Relaxed point defects in Zr7O11N2 (P1)

Each is one defect in a periodic cell, named by the atoms that it adds and removes. Nearby atoms may have rearranged, and its site needn't be the most stable one. Unless it was free, the lattice is the bulk crystal's, which may come from another functional.

Mo in place of one Zr atom (MoN8O44Zr27, charge +2), loosely relaxed in r2SCAN:
80
Lattice="5.6535 -1.7176 -7.5088 5.6558 -7.7042 0.0214 -10.5047 -7.7318 -0.0679" pbc="T T T"
Zr 0.565 -11.699 -7.235
Zr 2.986 -3.927 -7.238
O -0.529 -8.193 -7.143
O 7.513 -8.197 -7.018
O 4.472 -13.343 -6.901
O 6.848 -5.582 -6.941
O -3.381 -10.753 -6.732
O 4.756 -10.738 -6.68
O -3.303 -8.131 -6.655
O 4.779 -8.111 -6.649
O 1.962 -13.217 -6.371
O 4.387 -5.535 -6.359
Zr -1.877 -14.413 -6.24
O -0.257 -15.86 -6.124
O 2.277 -10.726 -6.085
O 2.193 -8.151 -6.081
Zr 0.54 -6.686 -6.147
O 4.642 -3.007 -6.066
Zr -1.805 -9.443 -5.776
Zr 6.296 -9.334 -5.745
O -0.189 -10.729 -5.556
O 2.137 -3.136 -5.468
Zr 3.598 -12.187 -5.371
Zr 6.028 -4.445 -5.341
Zr 1.29 -14.786 -4.984
O -0.323 -13.515 -4.974
Zr 3.727 -7.034 -5.049
O 2.118 -5.818 -4.898
O -2.851 -13.33 -4.628
O -0.173 -8.224 -4.551
Zr 1.355 -9.681 -4.508
O -0.367 -5.52 -4.496
O 7.874 -8.295 -4.421
Zr 3.916 -1.853 -4.434
O -2.41 -10.759 -4.227
O -2.723 -8.261 -4.21
O 5.231 -8.209 -4.184
O 5.636 -10.613 -4.13
O -2.896 -5.754 -3.922
O 5.141 -5.729 -3.862
Zr 1.38 -4.284 -3.762
O -5.013 -10.938 -3.735
O 3.03 -10.855 -3.679
Zr -1.198 -12.358 -3.497
N -5.297 -8.339 -3.469
N 2.585 -8.245 -3.308
Zr -1.28 -7.029 -3.174
Zr 6.804 -6.984 -3.101
O 0.575 -10.706 -2.853
O 3.024 -3.07 -2.876
Zr -3.598 -9.589 -2.767
Zr 4.427 -9.495 -2.699
O 0.531 -13.276 -2.371
N -2.063 -13.909 -2.172
Zr -5.889 -12.185 -2.175
Zr -3.485 -4.422 -2.172
O 3.042 -5.781 -2.092
N 0.474 -6.579 -1.973
O 0.819 -3.877 -1.856
O -1.754 -11.278 -1.779
O -1.572 -8.619 -1.792
Mo 2.109 -7.345 -1.758
O 0.781 -0.989 -1.784
Zr -5.883 -7.306 -1.593
O -4.633 -13.749 -1.383
O -4.224 -11.161 -1.361
O -2.163 -5.97 -1.4
O -1.695 -3.361 -1.329
N -4.16 -8.48 -0.981
N 3.855 -8.369 -0.957
Zr -0.226 -10.245 -0.845
Zr 2.169 -2.568 -0.835
Zr -2.807 -12.613 -0.605
O -6.824 -8.893 -0.627
O 1.345 -8.835 -0.609
Zr -0.37 -4.895 -0.58
N -6.682 -11.509 -0.26
N -4.218 -3.775 -0.221
Zr -2.433 -7.736 -0.038
Zr 5.613 -7.696 0.015

Mo in place of one Zr atom (MoN8O44Zr27, atomic moments summing to 1.8 μB), loosely relaxed in r2SCAN:
80
Lattice="5.6535 -1.7176 -7.5088 5.6558 -7.7042 0.0214 -10.5047 -7.7318 -0.0679" pbc="T T T"
Zr 0.56 -11.677 -7.228
Zr 2.988 -3.924 -7.232
O -0.479 -8.216 -7.13
O 7.55 -8.223 -7.059
O 4.433 -13.369 -6.943
O 6.854 -5.655 -6.944
O -3.371 -10.788 -6.708
O 4.744 -10.76 -6.679
O -3.268 -8.137 -6.687
O 4.785 -8.117 -6.627
O 1.931 -13.224 -6.37
O 4.353 -5.512 -6.327
Zr -1.889 -14.44 -6.233
Zr 0.559 -6.674 -6.182
O -0.237 -15.871 -6.14
O 2.27 -10.717 -6.08
O 2.189 -8.151 -6.096
O 4.684 -3.003 -6.076
Zr -1.765 -9.435 -5.756
Zr 6.336 -9.387 -5.721
O -0.186 -10.759 -5.526
O 2.235 -3.03 -5.543
Zr 3.575 -12.21 -5.399
Zr 5.983 -4.497 -5.378
Zr -4.377 -7.123 -5.016
Zr 3.722 -7.093 -4.979
O -0.33 -13.55 -4.946
O 2.112 -5.827 -4.89
O -2.847 -13.292 -4.634
O -0.4 -5.559 -4.592
Zr 1.43 -9.623 -4.462
O -0.171 -8.25 -4.515
O 7.913 -8.244 -4.454
Zr 3.859 -1.925 -4.444
O -2.394 -10.731 -4.206
O 5.73 -10.721 -4.158
O -2.749 -8.268 -4.225
O 5.321 -8.264 -4.175
O -2.907 -5.764 -3.914
O 5.143 -5.768 -3.854
O -5.032 -10.97 -3.751
O 3.091 -10.918 -3.704
Zr -1.2 -12.339 -3.516
N -5.321 -8.361 -3.468
Zr 1.234 -4.631 -3.456
N 2.728 -8.301 -3.366
Zr -1.249 -6.991 -3.134
Zr 6.806 -6.975 -3.099
O 0.612 -10.704 -2.844
Zr -3.623 -9.586 -2.79
O 2.999 -3.043 -2.826
Zr 4.558 -9.637 -2.717
O 0.502 -13.274 -2.359
N -2.064 -13.88 -2.17
Zr -5.937 -12.171 -2.189
O 2.904 -5.612 -2.22
Zr -3.5 -4.427 -2.195
N 0.368 -6.152 -2.119
O -1.763 -11.254 -1.8
O -1.528 -8.59 -1.783
O 0.591 -3.485 -1.78
O 0.925 -0.874 -1.764
Mo 2.23 -7.375 -1.685
Zr -5.883 -7.311 -1.608
O -4.664 -13.723 -1.384
O -4.241 -11.14 -1.372
O -2.254 -6.006 -1.361
O -1.823 -3.421 -1.331
N -4.154 -8.477 -0.992
N 3.944 -8.442 -0.986
Zr -0.231 -10.242 -0.845
Zr 2.18 -2.54 -0.808
Zr -2.839 -12.59 -0.631
O -6.813 -8.863 -0.574
O 1.327 -8.838 -0.633
Zr -0.416 -4.9 -0.608
N -6.677 -11.501 -0.241
N -4.254 -3.771 -0.213
Zr -2.429 -7.73 -0.029
Zr 5.633 -7.71 0.003

Mo in place of one Zr atom (MoN8O44Zr27, charge -2, atomic moments summing to 3.4 μB), loosely relaxed in r2SCAN:
80
Lattice="5.6535 -1.7176 -7.5088 5.6558 -7.7042 0.0214 -10.5047 -7.7318 -0.0679" pbc="T T T"
Zr 3.205 -9.471 -7.531
Zr 11.294 -9.421 -7.484
Zr 0.583 -11.729 -7.22
O -0.532 -8.174 -7.165
Zr 2.964 -3.938 -7.186
O 7.554 -8.259 -7.032
O 6.859 -5.692 -6.979
O 4.398 -13.25 -6.862
O -3.401 -10.825 -6.703
O 4.817 -10.665 -6.72
O -3.237 -8.179 -6.668
O 4.762 -8.08 -6.636
O 1.722 -13.376 -6.507
O 4.369 -5.481 -6.354
Zr -1.873 -14.418 -6.219
Zr 0.569 -6.713 -6.233
O -0.233 -15.853 -6.147
O 2.149 -8.204 -6.11
O 4.652 -2.983 -6.054
O 2.355 -10.818 -6.048
Zr 6.34 -9.365 -5.758
Zr -1.723 -9.409 -5.709
O -0.15 -10.753 -5.563
O 2.191 -3.018 -5.479
Zr 5.965 -4.51 -5.417
Zr 3.95 -11.958 -5.158
Zr 1.325 -14.773 -5.023
Zr 3.717 -7.117 -4.968
O 2.137 -5.81 -4.989
O -0.357 -13.56 -4.929
O -2.848 -13.247 -4.646
O -0.317 -5.739 -4.596
Zr 1.451 -9.625 -4.466
O -0.194 -8.315 -4.52
O 7.952 -8.193 -4.457
Zr 3.876 -1.896 -4.424
O 5.509 -10.897 -4.27
O -2.33 -10.683 -4.164
O 5.386 -8.331 -4.188
O -2.747 -8.215 -4.207
O -2.911 -5.685 -4.012
O 5.161 -5.811 -3.874
O -5.003 -10.989 -3.789
O 3.012 -10.84 -3.618
Zr -1.182 -12.341 -3.491
N -5.304 -8.362 -3.457
N 2.794 -8.274 -3.439
Zr 1.202 -4.75 -3.428
Zr 6.821 -6.967 -3.096
Zr -1.291 -6.936 -3.105
O 0.563 -10.745 -2.859
Zr -3.612 -9.556 -2.777
O 3.081 -2.914 -2.773
Zr 4.449 -9.506 -2.672
O 0.519 -13.321 -2.386
O 2.901 -5.515 -2.383
N -2.063 -13.896 -2.179
Zr -5.937 -12.164 -2.229
Zr -3.497 -4.449 -2.211
N 0.406 -6.227 -2.057
O 0.624 -3.484 -1.851
O -1.74 -11.321 -1.761
O -1.594 -8.637 -1.782
O 0.894 -0.851 -1.757
Zr -5.911 -7.341 -1.622
Mo 2.197 -7.312 -1.575
O -4.668 -13.705 -1.375
O -4.217 -11.112 -1.424
O -2.327 -6.044 -1.338
O -1.857 -3.371 -1.31
N -4.178 -8.478 -0.957
N 3.952 -8.456 -0.937
Zr -0.228 -10.257 -0.842
Zr 2.183 -2.551 -0.816
Zr -0.475 -4.863 -0.672
Zr -2.846 -12.565 -0.568
O -6.837 -8.861 -0.557
O 1.351 -8.932 -0.609
N -6.678 -11.515 -0.253
N -4.276 -3.823 -0.237

Mo in place of one Zr atom (MoN8O44Zr27, charge -4), loosely relaxed in r2SCAN:
80
Lattice="5.6535 -1.7176 -7.5088 5.6558 -7.7042 0.0214 -10.5047 -7.7318 -0.0679" pbc="T T T"
Zr 3.131 -9.486 -7.526
Zr 2.947 -3.879 -7.283
Zr 0.547 -11.73 -7.239
O -0.542 -8.221 -7.211
O 6.867 -5.62 -6.976
O 4.7 -10.799 -6.836
O -3.367 -10.802 -6.679
O -3.297 -8.18 -6.681
O 4.7 -8.166 -6.667
O 7.45 -8.112 -6.699
O 4.221 -13.554 -6.569
O 1.64 -13.354 -6.497
O 4.396 -5.48 -6.378
Zr 0.524 -6.646 -6.279
O 2.083 -8.172 -6.223
O -0.246 -15.832 -6.119
Zr -1.869 -14.394 -6.14
O 4.65 -2.973 -6.094
O 2.314 -10.796 -6.032
Zr 6.267 -9.538 -5.835
Zr -1.768 -9.388 -5.752
O -0.208 -10.696 -5.676
Zr 5.952 -4.491 -5.418
O 2.232 -3.036 -5.393
Zr 3.895 -11.981 -5.224
Zr 3.777 -7.126 -5.056
O 2.149 -5.847 -5.054
Zr 1.317 -14.764 -5.007
O -0.348 -13.53 -4.831
O -2.873 -13.229 -4.618
O -0.256 -8.265 -4.616
O -0.246 -5.664 -4.487
Zr 1.393 -9.551 -4.411
Zr 3.859 -1.915 -4.421
O 5.428 -10.869 -4.318
O 5.491 -8.303 -4.219
O -2.753 -8.207 -4.232
O 8.165 -8.125 -4.17
O -2.31 -10.666 -4.095
O -2.838 -5.691 -3.974
O 5.153 -5.8 -3.902
O -5.03 -10.995 -3.788
O 2.989 -10.871 -3.62
N 2.912 -8.289 -3.624
N -5.26 -8.378 -3.469
Zr -1.2 -12.325 -3.395
Zr 1.363 -4.827 -3.385
O 0.473 -10.92 -3.083
Zr -1.237 -6.981 -3.139
Zr 6.815 -6.973 -3.092
Zr -3.641 -9.557 -2.79
O 3.045 -3.083 -2.798
Zr 4.426 -9.509 -2.722
O 2.934 -5.748 -2.398
O -5.082 -5.654 -2.332
Zr -3.499 -4.396 -2.171
N -2.081 -13.84 -2.128
Zr 4.551 -4.5 -2.136
N 0.409 -6.278 -1.962
O -1.667 -8.592 -1.861
Mo 2.024 -7.695 -1.88
O 0.662 -3.559 -1.883
Zr -5.949 -7.339 -1.659
O 0.873 -0.882 -1.738
O -1.581 -11.281 -1.578
O -4.197 -11.15 -1.456
O -4.694 -13.737 -1.391
O -2.271 -6.001 -1.405
Zr 0.006 -9.865 -1.271
O -1.765 -3.42 -1.314
N -4.208 -8.505 -0.973
N 3.865 -8.335 -0.991
Zr 2.154 -2.564 -0.831
O -6.855 -8.914 -0.693
Zr -0.4 -4.905 -0.63
Zr -2.793 -12.528 -0.512
N -6.694 -11.547 -0.265
N -4.353 -3.661 -0.292
O 1.275 -8.623 -0.202
Zr 5.593 -7.695 -0.005

Mo in place of one Zr atom (MoN8O44Zr27, charge -3, atomic moments summing to 2.7 μB), loosely relaxed in r2SCAN:
80
Lattice="5.6535 -1.7176 -7.5088 5.6558 -7.7042 0.0214 -10.5047 -7.7318 -0.0679" pbc="T T T"
Zr 3.216 -9.497 -7.522
Zr 11.3 -9.42 -7.485
Zr 0.583 -11.729 -7.225
O -0.525 -8.183 -7.169
Zr 2.956 -3.929 -7.185
O 7.563 -8.262 -7.021
O 6.858 -5.7 -6.979
O 4.388 -13.254 -6.875
O -3.405 -10.832 -6.706
O 4.833 -10.678 -6.713
O -3.226 -8.184 -6.67
O 4.752 -8.087 -6.634
O 1.695 -13.396 -6.532
O 4.36 -5.486 -6.36
Zr 0.585 -6.72 -6.257
O -0.237 -15.86 -6.153
Zr -1.881 -14.419 -6.216
O 2.15 -8.219 -6.103
O 4.656 -2.986 -6.058
O 2.359 -10.841 -6.048
Zr 6.329 -9.365 -5.756
Zr -1.704 -9.397 -5.695
O -0.147 -10.767 -5.561
O 2.206 -2.993 -5.48
Zr 5.957 -4.521 -5.433
Zr 3.963 -11.973 -5.107
Zr 1.327 -14.782 -5.029
Zr 3.705 -7.111 -4.97
O 2.122 -5.814 -4.983
O -0.362 -13.572 -4.922
O -2.852 -13.237 -4.643
O -0.332 -5.797 -4.641
Zr 1.45 -9.628 -4.471
O -0.193 -8.337 -4.519
O 7.961 -8.179 -4.447
Zr 3.88 -1.894 -4.426
O 5.541 -10.879 -4.282
O -2.317 -10.676 -4.161
O 5.389 -8.319 -4.188
O -2.739 -8.204 -4.206
O -2.986 -5.68 -4.044
O 5.153 -5.806 -3.873
O -4.996 -10.989 -3.8
O 3.02 -10.803 -3.624
Zr -1.16 -12.335 -3.488
N -5.292 -8.358 -3.461
N 2.798 -8.261 -3.433
Zr 1.112 -4.778 -3.412
Zr 6.823 -6.957 -3.096
Zr -1.306 -6.89 -3.09
O 0.571 -10.752 -2.868
Zr -3.597 -9.548 -2.774
Zr 4.455 -9.491 -2.663
O 3.119 -2.867 -2.748
O 0.521 -13.309 -2.361
O 2.882 -5.484 -2.377
N -2.059 -13.893 -2.18
Zr -5.947 -12.158 -2.239
Zr -3.436 -4.462 -2.238
N 0.414 -6.297 -2.027
O -1.739 -11.318 -1.769
O -1.617 -8.65 -1.776
O 0.631 -3.48 -1.846
O 0.897 -0.846 -1.762
Zr -5.903 -7.336 -1.627
Mo 2.209 -7.297 -1.569
O -4.667 -13.702 -1.379
O -4.216 -11.108 -1.435
O -2.366 -6.066 -1.302
O -1.871 -3.328 -1.294
N -4.184 -8.481 -0.954
N 3.964 -8.443 -0.935
Zr -0.216 -10.267 -0.844
Zr 2.188 -2.557 -0.812
Zr -0.513 -4.875 -0.719
Zr -2.839 -12.555 -0.568
O -6.836 -8.857 -0.551
O 1.356 -8.928 -0.617
N -6.677 -11.517 -0.247
N -4.268 -3.813 -0.235

Mo in place of one Zr atom (MoN8O44Zr27, charge -1, atomic moments summing to 2.7 μB), loosely relaxed in r2SCAN:
80
Lattice="5.6535 -1.7176 -7.5088 5.6558 -7.7042 0.0214 -10.5047 -7.7318 -0.0679" pbc="T T T"
Zr 11.287 -9.42 -7.486
Zr 0.588 -11.731 -7.215
O -0.54 -8.164 -7.161
Zr 2.966 -3.948 -7.192
O 7.534 -8.247 -7.044
O 6.862 -5.679 -6.964
O 4.414 -13.246 -6.852
O -3.398 -10.816 -6.694
O 4.81 -10.652 -6.733
O -3.251 -8.177 -6.67
O 4.766 -8.069 -6.629
O 1.755 -13.356 -6.478
O 4.376 -5.476 -6.347
Zr -1.867 -14.413 -6.216
Zr 0.561 -6.707 -6.213
O -0.232 -15.846 -6.14
O 2.358 -10.798 -6.051
O 2.15 -8.193 -6.117
O 4.647 -2.981 -6.056
Zr 6.345 -9.356 -5.752
Zr -1.747 -9.436 -5.738
O -0.15 -10.745 -5.566
O 2.172 -3.037 -5.488
Zr 5.971 -4.499 -5.396
Zr 3.943 -11.955 -5.197
Zr 1.317 -14.771 -5.019
Zr 3.718 -7.113 -4.959
O 2.143 -5.804 -4.991
O -0.353 -13.548 -4.94
O -2.846 -13.256 -4.641
O -0.307 -5.699 -4.558
Zr 1.445 -9.636 -4.467
O -0.199 -8.303 -4.519
O 7.94 -8.206 -4.467
Zr 3.869 -1.898 -4.425
O 5.476 -10.902 -4.255
O -2.342 -10.692 -4.168
O 5.378 -8.331 -4.181
O -2.761 -8.229 -4.214
O -2.815 -5.691 -3.968
O 5.167 -5.81 -3.871
O -5.013 -10.988 -3.776
O 2.995 -10.865 -3.617
Zr -1.189 -12.341 -3.491
N -5.319 -8.368 -3.453
N 2.784 -8.287 -3.445
Zr 1.258 -4.716 -3.435
Zr -1.271 -7.003 -3.132
Zr 6.82 -6.973 -3.092
O 0.55 -10.751 -2.86
Zr -3.629 -9.565 -2.782
O 3.049 -2.95 -2.795
Zr 4.433 -9.519 -2.688
O 0.531 -13.34 -2.416
O 2.909 -5.536 -2.392
N -2.061 -13.898 -2.176
Zr -5.933 -12.169 -2.219
Zr -3.524 -4.452 -2.192
N 0.354 -6.157 -2.081
O -1.741 -11.323 -1.754
O -1.576 -8.628 -1.796
O 0.635 -3.498 -1.836
O 0.892 -0.856 -1.747
Zr -5.915 -7.338 -1.615
Mo 2.19 -7.315 -1.587
O -4.667 -13.708 -1.374
O -4.218 -11.119 -1.413
O -2.274 -6.024 -1.382
O -1.827 -3.413 -1.327
N -4.169 -8.479 -0.961
N 3.93 -8.453 -0.946
Zr -0.23 -10.253 -0.844
Zr 2.181 -2.541 -0.816
Zr -2.846 -12.574 -0.565
O 1.353 -8.942 -0.624
Zr -0.429 -4.848 -0.615
O -6.839 -8.856 -0.548
N -6.68 -11.513 -0.256
N -4.276 -3.831 -0.24
Zr -2.453 -7.728 -0.031

Mo in place of one Zr atom (MoN8O44Zr27, charge +1, atomic moments summing to 0.9 μB), loosely relaxed in r2SCAN:
80
Lattice="5.6535 -1.7176 -7.5088 5.6558 -7.7042 0.0214 -10.5047 -7.7318 -0.0679" pbc="T T T"
Zr 0.576 -11.695 -7.237
O -0.509 -8.191 -7.151
Zr 2.981 -3.91 -7.247
O 7.483 -8.185 -7.024
O 6.877 -5.619 -6.961
O 4.443 -13.335 -6.925
O -3.367 -10.765 -6.719
O 4.747 -10.734 -6.667
O -3.291 -8.132 -6.667
O 4.777 -8.103 -6.602
O 1.948 -13.225 -6.361
O 4.387 -5.516 -6.319
Zr -1.894 -14.436 -6.232
Zr 0.554 -6.677 -6.193
O -0.262 -15.869 -6.136
O 2.261 -10.74 -6.089
O 2.189 -8.159 -6.079
O 4.686 -3.003 -6.088
Zr -1.783 -9.41 -5.746
Zr 6.322 -9.383 -5.715
O 2.249 -2.986 -5.584
O -0.192 -10.747 -5.54
Zr 3.6 -12.184 -5.372
Zr 6.015 -4.468 -5.376
Zr 1.268 -14.81 -4.985
O -0.329 -13.534 -4.957
Zr 3.747 -7.053 -5.012
O 2.133 -5.791 -4.948
O -2.843 -13.303 -4.636
O -0.384 -5.588 -4.566
Zr 1.366 -9.676 -4.512
O -0.206 -8.264 -4.546
O 7.862 -8.265 -4.424
Zr 3.845 -1.933 -4.446
O 5.792 -10.785 -4.168
O -2.413 -10.731 -4.213
O -2.754 -8.242 -4.202
O 5.185 -8.332 -4.106
O 5.167 -5.784 -3.873
O -2.893 -5.719 -3.902
O -5.05 -10.974 -3.75
O 3.107 -10.801 -3.687
Zr -1.203 -12.346 -3.509
N -5.335 -8.363 -3.473
Zr 1.298 -4.689 -3.458
N 2.419 -8.109 -3.36
Zr -1.26 -6.994 -3.132
Zr 6.801 -6.977 -3.106
O 0.598 -10.72 -2.869
Zr -3.64 -9.586 -2.795
O 2.983 -3.073 -2.833
Zr 4.835 -9.799 -2.597
O 0.52 -13.277 -2.371
N -2.074 -13.891 -2.174
Zr -5.924 -12.187 -2.188
O 2.93 -5.63 -2.243
Zr -3.491 -4.395 -2.202
N 0.42 -6.197 -2.091
O -1.751 -11.269 -1.794
O -1.516 -8.594 -1.776
Mo 2.206 -7.421 -1.769
O 0.595 -3.487 -1.79
O 0.905 -0.92 -1.766
Zr -5.88 -7.302 -1.617
O -4.663 -13.735 -1.381
O -4.227 -11.149 -1.373
O -2.221 -6.012 -1.364
O -1.78 -3.461 -1.303
N -4.151 -8.477 -0.996
N 3.916 -8.43 -1.018
Zr -0.24 -10.233 -0.844
Zr 2.226 -2.529 -0.794
Zr -2.822 -12.594 -0.615
O -6.796 -8.869 -0.585
O 1.318 -8.822 -0.643
Zr -0.375 -4.95 -0.569
N -6.662 -11.511 -0.245
N -4.251 -3.763 -0.231
Zr -2.441 -7.727 -0.033
Zr 5.612 -7.69 0.017

Mo in place of one Zr atom (MoN8O44Zr27, charge +2), loosely relaxed in HSE06:
80
Lattice="5.6535 -1.7176 -7.5088 5.6558 -7.7042 0.0214 -10.5047 -7.7318 -0.0679" pbc="T T T"
Zr 0.569 -11.692 -7.243
Zr 2.987 -3.917 -7.243
O -0.532 -8.19 -7.143
O 7.501 -8.194 -7.009
O 4.478 -13.335 -6.897
O 6.853 -5.574 -6.944
O -3.382 -10.748 -6.74
O 4.753 -10.734 -6.69
O -3.307 -8.128 -6.652
O 4.776 -8.105 -6.646
O 1.963 -13.214 -6.373
O 4.393 -5.535 -6.358
Zr -1.877 -14.415 -6.243
Zr 0.543 -6.686 -6.152
O -0.26 -15.863 -6.117
O 2.28 -10.721 -6.082
O 2.196 -8.147 -6.073
O 4.644 -3.005 -6.063
Zr -1.808 -9.44 -5.768
Zr 6.296 -9.33 -5.735
O -0.183 -10.708 -5.571
O 2.131 -3.131 -5.471
Zr 3.597 -12.186 -5.374
Zr 6.034 -4.441 -5.342
Zr 1.284 -14.785 -4.984
O -0.331 -13.521 -4.972
Zr 3.729 -7.026 -5.048
O 2.118 -5.812 -4.898
O -2.853 -13.339 -4.629
O -0.177 -8.221 -4.555
Zr 1.353 -9.679 -4.502
O -0.363 -5.521 -4.494
O 7.869 -8.299 -4.419
Zr 3.913 -1.859 -4.43
O -2.41 -10.764 -4.228
O -2.727 -8.26 -4.206
O 5.222 -8.21 -4.178
O 5.636 -10.614 -4.13
O -2.887 -5.758 -3.928
O 5.15 -5.727 -3.865
Zr 1.367 -4.282 -3.767
O -5.021 -10.942 -3.736
O 3.026 -10.854 -3.681
Zr -1.209 -12.374 -3.488
N -5.298 -8.342 -3.469
N 2.581 -8.24 -3.295
Zr -1.282 -7.035 -3.176
Zr 6.803 -6.986 -3.099
O 3.02 -3.084 -2.876
O 0.582 -10.708 -2.849
Zr -3.612 -9.588 -2.774
Zr 4.418 -9.492 -2.691
O 0.535 -13.283 -2.372
N -2.065 -13.909 -2.173
Zr -5.893 -12.192 -2.173
Zr -3.487 -4.419 -2.176
O 3.054 -5.798 -2.082
N 0.499 -6.593 -1.978
O 0.821 -3.888 -1.857
O -1.743 -11.291 -1.772
O -1.582 -8.612 -1.791
Mo 2.114 -7.345 -1.765
O 0.775 -0.982 -1.782
Zr -5.881 -7.307 -1.589
O -4.623 -13.747 -1.387
O -4.229 -11.16 -1.364
O -2.145 -5.967 -1.411
O -1.701 -3.362 -1.328
N -4.159 -8.48 -0.983
N 3.86 -8.376 -0.954
Zr -0.219 -10.244 -0.846
Zr 2.176 -2.569 -0.837
Zr -2.809 -12.61 -0.601
O -6.819 -8.899 -0.633
O 1.355 -8.839 -0.625
Zr -0.374 -4.89 -0.572
N -6.683 -11.506 -0.263
N -4.222 -3.775 -0.227
Zr -2.432 -7.734 -0.036
Zr 5.611 -7.696 0.015

Mo in place of one Zr atom (MoN8O44Zr27, charge +1, atomic moments summing to 0.9 μB), loosely relaxed in HSE06:
80
Lattice="5.6535 -1.7176 -7.5088 5.6558 -7.7042 0.0214 -10.5047 -7.7318 -0.0679" pbc="T T T"
Zr 2.983 -3.903 -7.254
Zr 0.579 -11.691 -7.244
O -0.512 -8.188 -7.148
O 7.476 -8.178 -7.024
O 6.88 -5.611 -6.957
O 4.45 -13.326 -6.924
O -3.368 -10.763 -6.728
O 4.746 -10.732 -6.673
O -3.293 -8.13 -6.662
O 4.775 -8.097 -6.601
O 1.952 -13.223 -6.364
O 4.391 -5.512 -6.322
Zr -1.896 -14.435 -6.233
Zr 0.555 -6.676 -6.195
O -0.262 -15.869 -6.132
O 2.264 -10.738 -6.086
O 2.193 -8.16 -6.064
O 4.69 -3 -6.085
Zr -1.784 -9.406 -5.734
Zr 6.323 -9.378 -5.71
O -0.186 -10.73 -5.555
O 2.25 -2.97 -5.596
Zr 3.602 -12.185 -5.375
Zr 6.019 -4.467 -5.377
Zr 1.264 -14.806 -4.986
O -0.336 -13.538 -4.956
Zr 3.75 -7.043 -5.019
O 2.131 -5.794 -4.947
O -2.844 -13.311 -4.634
O -0.383 -5.597 -4.568
Zr 1.361 -9.68 -4.512
O -0.21 -8.268 -4.546
O 7.855 -8.265 -4.426
Zr 3.844 -1.934 -4.444
O 5.793 -10.787 -4.168
O -2.41 -10.733 -4.211
O -2.76 -8.24 -4.198
O 5.173 -8.336 -4.103
O 5.175 -5.786 -3.876
O -2.883 -5.717 -3.903
O -5.055 -10.977 -3.752
O 3.105 -10.799 -3.685
Zr -1.213 -12.362 -3.499
N -5.334 -8.364 -3.474
Zr 1.286 -4.7 -3.446
N 2.417 -8.103 -3.338
Zr -1.26 -6.996 -3.126
Zr 6.799 -6.98 -3.101
O 0.606 -10.721 -2.866
Zr -3.653 -9.584 -2.802
O 2.994 -3.069 -2.829
Zr 4.833 -9.805 -2.595
O 0.522 -13.285 -2.373
O 2.928 -5.634 -2.251
N -2.077 -13.892 -2.173
Zr -5.93 -12.189 -2.189
Zr -3.494 -4.399 -2.2
N 0.417 -6.198 -2.092
O -1.739 -11.284 -1.788
O -1.523 -8.591 -1.771
Mo 2.211 -7.423 -1.772
O 0.598 -3.492 -1.79
O 0.891 -0.918 -1.765
Zr -5.878 -7.304 -1.612
O -4.658 -13.733 -1.384
O -4.229 -11.147 -1.375
O -2.215 -6.011 -1.366
O -1.783 -3.463 -1.304
N -4.149 -8.478 -0.998
N 3.921 -8.438 -1.02
Zr -0.234 -10.232 -0.845
Zr 2.227 -2.533 -0.798
O 1.328 -8.827 -0.658
Zr -2.824 -12.59 -0.611
O -6.788 -8.878 -0.597
Zr -0.37 -4.945 -0.57
N -6.665 -11.51 -0.249
N -4.254 -3.762 -0.236
Zr -2.438 -7.726 -0.033
Zr 5.614 -7.691 0.018

Mo in place of one Zr atom (MoN8O44Zr27, atomic moments summing to 1.9 μB), relaxed in HSE06:
80
Lattice="5.6535 -1.7176 -7.5088 5.6558 -7.7042 0.0214 -10.5047 -7.7318 -0.0679" pbc="T T T"
Zr 0.564 -11.671 -7.234
Zr 2.993 -3.921 -7.234
O -0.484 -8.214 -7.129
O 7.54 -8.218 -7.068
O 4.438 -13.359 -6.943
O 6.861 -5.645 -6.941
O -3.371 -10.785 -6.716
O 4.743 -10.757 -6.688
O -3.27 -8.131 -6.681
O 4.782 -8.113 -6.624
O 1.934 -13.219 -6.372
O 4.361 -5.507 -6.327
Zr -1.89 -14.439 -6.233
Zr 0.56 -6.677 -6.184
O -0.239 -15.87 -6.14
O 2.273 -10.711 -6.077
O 2.191 -8.15 -6.086
O 4.688 -2.998 -6.071
Zr -1.764 -9.433 -5.744
Zr 6.334 -9.388 -5.712
O 2.237 -3.012 -5.556
O -0.182 -10.742 -5.542
Zr 3.575 -12.21 -5.401
Zr 5.986 -4.496 -5.378
Zr -4.38 -7.12 -5.016
Zr 3.717 -7.092 -4.975
O -0.337 -13.556 -4.946
O 2.107 -5.829 -4.89
O -2.849 -13.301 -4.633
O -0.403 -5.567 -4.598
Zr 1.43 -9.619 -4.457
O -0.174 -8.25 -4.515
O 7.91 -8.243 -4.457
Zr 3.857 -1.925 -4.441
O -2.39 -10.734 -4.204
O 5.727 -10.723 -4.156
O -2.755 -8.27 -4.223
O 5.315 -8.267 -4.173
O -2.902 -5.768 -3.918
O 5.149 -5.771 -3.856
O -5.038 -10.975 -3.751
O 3.081 -10.924 -3.706
Zr -1.21 -12.354 -3.507
N -5.32 -8.362 -3.471
Zr 1.22 -4.643 -3.45
N 2.732 -8.301 -3.354
Zr -1.25 -6.992 -3.132
Zr 6.806 -6.979 -3.096
O 0.62 -10.703 -2.84
Zr -3.635 -9.587 -2.798
O 3.008 -3.043 -2.822
Zr 4.533 -9.629 -2.723
O 0.504 -13.281 -2.362
N -2.067 -13.88 -2.169
Zr -5.94 -12.174 -2.19
O 2.9 -5.62 -2.224
Zr -3.503 -4.43 -2.194
N 0.369 -6.155 -2.123
O -1.753 -11.267 -1.796
O -1.533 -8.584 -1.778
O 0.603 -3.497 -1.777
O 0.913 -0.87 -1.761
Mo 2.245 -7.373 -1.668
Zr -5.881 -7.312 -1.604
O -4.66 -13.72 -1.386
O -4.243 -11.139 -1.373
O -2.246 -6.003 -1.364
O -1.824 -3.424 -1.331
N -4.153 -8.479 -0.995
N 3.947 -8.452 -0.984
Zr -0.225 -10.242 -0.848
Zr 2.184 -2.541 -0.808
Zr -2.839 -12.587 -0.628
O -6.805 -8.87 -0.587
O 1.341 -8.843 -0.642
Zr -0.411 -4.896 -0.606
N -6.679 -11.501 -0.244
N -4.257 -3.77 -0.217
Zr -2.428 -7.727 -0.031
Zr 5.637 -7.708 0.005
